Relaxed structures: P63mc AlN(11-20) on F-43m ZnS(110)

3 cells of AlN(11-20) on 4 of ZnS(110), with [1-100] along [001]; the film is strained by +1.8% and +0.0% in the plane and −0.3% along its normal. The learned potential PET-MAD placed the film on the substrate, for up to three pairs of terminations. DFT then relaxed up to 6 Å on each side of the interface, with the rest of the substrate held and the rest of the film rigid, and the same atoms of each slab alone.

The interface (72 Al, 72 N, 40 S and 40 Zn atoms), relaxed in r2SCAN+rVV10:
224
Lattice="0 5.3705 0 -15.19 0 0 0 0 50.4" pbc="T T F"
S -11.394 4.121 7.225
S -7.597 4.121 7.225
S -3.799 4.121 7.225
S -0.002 4.121 7.225
Zn -13.294 3.067 7.791
Zn -9.497 3.067 7.791
Zn -5.699 3.067 7.791
Zn -1.902 3.067 7.791
Zn -15.188 5.366 9.166
Zn -11.391 5.366 9.166
Zn -7.593 5.366 9.166
Zn -3.796 5.366 9.166
S -13.29 1.343 9.267
S -9.493 1.343 9.267
S -5.695 1.343 9.267
S -1.898 1.343 9.267
S -11.391 4.047 11.124
S -7.594 4.047 11.124
S -3.796 4.047 11.124
S 0.001 4.047 11.124
Zn -13.29 2.696 11.173
Zn -9.493 2.696 11.173
Zn -5.695 2.696 11.173
Zn -1.898 2.696 11.173
Zn -11.393 0 13.044
Zn -7.595 0 13.044
Zn -3.798 0 13.044
Zn 0 0 13.044
S -13.291 1.343 13.044
S -9.494 1.343 13.044
S -5.696 1.343 13.044
S -1.899 1.343 13.044
Zn -13.291 2.685 14.943
Zn -9.494 2.685 14.943
Zn -5.696 2.685 14.943
Zn -1.899 2.685 14.943
S -11.393 4.028 14.943
S -7.595 4.028 14.943
S -3.798 4.028 14.943
S 0 4.028 14.943
Zn -11.393 0 16.841
Zn -7.595 0 16.841
Zn -3.798 0 16.841
Zn 0 0 16.841
S -13.291 1.343 16.841
S -9.494 1.343 16.841
S -5.696 1.343 16.841
S -1.899 1.343 16.841
Zn -13.291 2.685 18.74
Zn -9.494 2.685 18.74
Zn -5.696 2.685 18.74
Zn -1.899 2.685 18.74
S -11.393 4.028 18.74
S -7.595 4.028 18.74
S -3.798 4.028 18.74
S 0 4.028 18.74
Zn -15.184 0.01 20.627
Zn -3.872 0.049 20.587
Zn -11.329 0.055 20.596
S -13.286 1.336 20.602
S -1.903 1.313 20.584
S -9.448 1.348 20.662
S -5.751 1.339 20.666
Zn -7.599 5.255 20.743
Zn -13.31 2.923 22.234
Zn -1.84 2.888 22.223
S -3.805 4.024 22.421
S -11.395 4.117 22.492
S -7.604 3.783 22.63
S -15.187 4.211 22.636
Zn -5.616 2.526 22.705
Zn -9.615 2.583 22.665
Zn -3.282 5.27 24.25
S -2.12 1.84 24.3
S -5.539 0.875 24.396
S -9.704 0.979 24.393
S -13.034 1.957 24.359
Zn -11.932 5.319 24.422
Zn -7.619 5.293 24.394
Zn -15.167 2.357 24.643
N -2.965 4.843 26.201
N -12.917 4.855 26.183
Al -12.238 3.119 26.284
Al -2.243 3.155 26.272
N -0.362 3.24 26.347
N -7.887 4.838 26.338
Al -9.723 4.923 26.347
Al -4.83 4.921 26.35
N -5.407 3.228 26.368
N -10.463 3.289 26.359
Al -14.717 4.824 26.423
Al -7.166 3.2 26.494
Al -12.295 0.431 27.738
Al -2.253 0.42 27.684
N -0.31 0.468 27.736
Al -7.267 0.443 27.807
N -10.414 0.512 27.803
N -5.373 0.506 27.844
Al -14.868 2.241 27.787
N -12.971 2.2 27.762
N -7.912 2.199 27.827
N -2.832 2.204 27.761
Al -9.819 2.296 27.751
Al -4.749 2.273 27.775
Al -12.326 3.12 29.315
Al -2.216 3.114 29.314
N -0.297 3.13 29.333
Al -14.878 4.92 29.334
N -12.964 4.913 29.293
Al -9.809 4.932 29.337
Al -4.74 4.926 29.343
N -2.814 4.912 29.29
N -10.423 3.146 29.357
Al -7.266 3.125 29.37
N -5.351 3.142 29.369
N -7.891 4.908 29.351
Al -12.341 0.439 30.862
N -10.431 0.448 30.884
Al -7.269 0.44 30.884
N -5.352 0.448 30.89
Al -2.216 0.435 30.857
N -0.297 0.445 30.868
Al -14.868 2.235 30.877
N -12.959 2.23 30.868
Al -9.81 2.234 30.876
N -7.894 2.221 30.892
Al -4.737 2.233 30.884
N -2.821 2.227 30.871
Al -12.337 3.126 32.423
N -10.422 3.128 32.423
Al -7.274 3.126 32.423
N -5.359 3.128 32.423
Al -2.211 3.126 32.423
N -0.295 3.128 32.423
Al -14.869 4.916 32.423
N -12.954 4.914 32.424
Al -9.805 4.916 32.423
N -7.891 4.914 32.424
Al -4.742 4.916 32.423
N -2.827 4.914 32.424
Al -12.337 0.44 33.969
N -10.422 0.443 33.969
Al -7.274 0.44 33.969
N -5.359 0.443 33.969
Al -2.211 0.44 33.969
N -0.295 0.443 33.969
Al -14.869 2.231 33.969
N -12.954 2.229 33.969
Al -9.805 2.231 33.969
N -7.891 2.229 33.969
Al -4.742 2.231 33.969
N -2.827 2.229 33.969
Al -12.337 3.126 35.515
N -10.422 3.128 35.515
Al -7.274 3.126 35.515
N -5.359 3.128 35.515
Al -2.211 3.126 35.515
N -0.295 3.128 35.515
Al -14.869 4.916 35.515
N -12.954 4.914 35.515
Al -9.805 4.916 35.515
N -7.891 4.914 35.515
Al -4.742 4.916 35.515
N -2.827 4.914 35.515
Al -12.337 0.44 37.061
N -10.422 0.443 37.06
Al -7.274 0.44 37.061
N -5.359 0.443 37.06
Al -2.211 0.44 37.061
N -0.295 0.443 37.06
Al -14.869 2.231 37.061
N -12.954 2.229 37.061
Al -9.805 2.231 37.061
N -7.891 2.229 37.061
Al -4.742 2.231 37.061
N -2.827 2.229 37.061
Al -12.338 3.129 38.601
N -10.425 3.128 38.602
Al -7.274 3.129 38.601
N -5.361 3.128 38.602
Al -2.211 3.129 38.601
N -0.298 3.128 38.602
Al -14.869 4.914 38.602
N -12.957 4.914 38.603
Al -9.806 4.914 38.602
N -7.893 4.914 38.603
Al -4.743 4.914 38.602
N -2.83 4.914 38.603
Al -12.34 0.446 40.129
N -10.422 0.434 40.148
Al -7.276 0.446 40.129
N -5.358 0.434 40.148
Al -2.213 0.446 40.129
N -0.295 0.434 40.148
Al -14.871 2.227 40.129
N -12.952 2.239 40.149
Al -9.807 2.227 40.129
N -7.889 2.239 40.149
Al -4.744 2.227 40.129
N -2.825 2.239 40.149
Al -12.35 3.142 41.737
N -10.435 3.128 41.702
Al -7.287 3.142 41.737
N -5.372 3.128 41.702
Al -2.223 3.142 41.737
N -0.309 3.128 41.702
Al -14.881 4.903 41.738
N -12.967 4.915 41.702
Al -9.817 4.903 41.738
N -7.904 4.915 41.702
Al -4.754 4.903 41.738
N -2.841 4.915 41.702
Al -12.241 0.612 43.033
Al -7.178 0.612 43.033
Al -2.114 0.612 43.033
Al -14.773 2.062 43.035
Al -9.709 2.062 43.035
Al -4.646 2.062 43.035
N -10.475 0.452 43.2
N -5.412 0.452 43.2
N -0.349 0.452 43.2
N -13.007 2.221 43.2
N -7.944 2.221 43.2
N -2.88 2.221 43.2

The strained slab of P63mc AlN(11-20) alone (72 Al and 72 N atoms), relaxed in r2SCAN+rVV10:
144
Lattice="0 5.3705 0 -15.19 0 0 0 0 30.24" pbc="T T F"
N -10.475 3.135 6.646
N -5.412 3.134 6.646
N -0.348 3.135 6.646
N -13.007 4.904 6.646
N -7.943 4.904 6.646
N -2.88 4.904 6.646
Al -12.245 3.289 6.813
Al -7.182 3.289 6.813
Al -2.119 3.289 6.813
Al -14.777 4.75 6.813
Al -9.713 4.75 6.813
Al -4.65 4.749 6.813
Al -12.354 0.452 8.116
Al -7.291 0.452 8.116
Al -2.227 0.452 8.116
Al -14.886 2.216 8.116
Al -9.822 2.216 8.116
Al -4.759 2.216 8.116
N -10.44 0.44 8.156
N -5.377 0.44 8.156
N -0.313 0.44 8.156
N -12.972 2.227 8.155
N -7.908 2.227 8.156
N -2.845 2.227 8.156
Al -12.343 3.128 9.723
N -10.425 3.116 9.708
Al -7.28 3.128 9.723
N -5.362 3.116 9.708
Al -2.216 3.128 9.723
N -0.298 3.116 9.708
Al -14.875 4.909 9.723
N -12.956 4.921 9.708
Al -9.811 4.909 9.723
N -7.893 4.921 9.708
Al -4.748 4.909 9.723
N -2.83 4.921 9.708
Al -12.343 0.439 11.254
N -10.428 0.44 11.258
Al -7.28 0.439 11.254
N -5.365 0.44 11.258
Al -2.216 0.439 11.254
N -0.302 0.44 11.258
Al -14.875 2.228 11.253
N -12.96 2.227 11.258
Al -9.811 2.228 11.253
N -7.897 2.227 11.258
Al -4.748 2.228 11.253
N -2.833 2.227 11.258
Al -12.342 3.123 12.802
N -10.427 3.125 12.802
Al -7.279 3.123 12.802
N -5.363 3.125 12.802
Al -2.215 3.123 12.802
N -0.3 3.125 12.802
Al -14.873 4.914 12.802
N -12.959 4.912 12.802
Al -9.81 4.914 12.802
N -7.895 4.912 12.802
Al -4.747 4.914 12.802
N -2.832 4.912 12.802
Al -12.342 0.438 14.348
N -10.427 0.44 14.348
Al -7.279 0.438 14.348
N -5.363 0.44 14.348
Al -2.215 0.438 14.348
N -0.3 0.44 14.348
Al -14.873 2.229 14.348
N -12.959 2.227 14.348
Al -9.81 2.229 14.348
N -7.895 2.227 14.348
Al -4.747 2.229 14.348
N -2.832 2.227 14.348
Al -12.342 3.123 15.894
N -10.427 3.125 15.893
Al -7.279 3.123 15.894
N -5.363 3.125 15.893
Al -2.215 3.123 15.894
N -0.3 3.125 15.893
Al -14.873 4.914 15.894
N -12.959 4.912 15.894
Al -9.81 4.914 15.894
N -7.895 4.912 15.894
Al -4.747 4.914 15.894
N -2.832 4.912 15.894
Al -12.342 0.438 17.439
N -10.427 0.44 17.439
Al -7.279 0.438 17.439
N -5.363 0.44 17.439
Al -2.215 0.438 17.439
N -0.3 0.44 17.439
Al -14.873 2.229 17.439
N -12.959 2.227 17.44
Al -9.81 2.229 17.439
N -7.895 2.227 17.44
Al -4.747 2.229 17.439
N -2.832 2.227 17.44
Al -12.342 3.127 18.98
N -10.429 3.126 18.981
Al -7.279 3.127 18.98
N -5.366 3.126 18.981
Al -2.216 3.127 18.98
N -0.302 3.126 18.981
Al -14.874 4.912 18.98
N -12.961 4.912 18.982
Al -9.811 4.912 18.98
N -7.898 4.912 18.982
Al -4.747 4.912 18.98
N -2.835 4.912 18.982
Al -12.344 0.444 20.508
N -10.426 0.431 20.527
Al -7.281 0.444 20.508
N -5.363 0.431 20.527
Al -2.217 0.444 20.508
N -0.299 0.431 20.527
Al -14.875 2.224 20.508
N -12.957 2.237 20.528
Al -9.812 2.224 20.508
N -7.893 2.237 20.528
Al -4.748 2.224 20.508
N -2.83 2.237 20.528
Al -12.355 3.139 22.116
N -10.44 3.126 22.081
Al -7.291 3.139 22.116
N -5.377 3.126 22.081
Al -2.228 3.139 22.116
N -0.313 3.126 22.081
Al -14.885 4.901 22.117
N -12.972 4.912 22.081
Al -9.822 4.901 22.117
N -7.908 4.912 22.081
Al -4.759 4.901 22.117
N -2.845 4.912 22.081
Al -12.246 0.61 23.412
Al -7.182 0.61 23.412
Al -2.119 0.61 23.412
Al -14.777 2.06 23.414
Al -9.714 2.06 23.414
Al -4.651 2.06 23.414
N -10.48 0.45 23.579
N -5.416 0.45 23.579
N -0.353 0.45 23.579
N -13.012 2.219 23.579
N -7.948 2.219 23.579
N -2.885 2.219 23.579
